Relaxed surfaces of OPr2Br2 (P-4m2)

Miller indices refer to the conventional cell with roughly a = 4.0 Å, c = 7.8 Å. A slab's termination, or an adsorbate's site, needn't be the most stable one. Unless it was free, the lattice is the bulk crystal's, which may come from another functional.

A (001) slab (4 Br, 2 O and 4 Pr atoms), relaxed in r2SCAN+rVV10:
10
Lattice="4.0594 0 0 0 4.0594 0 0 0 28.0353" pbc="T T F"
Br 0 2.03 7.659
Pr 2.03 0 9.138
O 0 0 10.363
Pr 0 2.03 11.604
Br 2.03 0 12.969
Br 0 2.03 15.066
Pr 2.03 0 16.431
O 0 0 17.672
Pr 0 2.03 18.897
Br 2.03 0 20.376
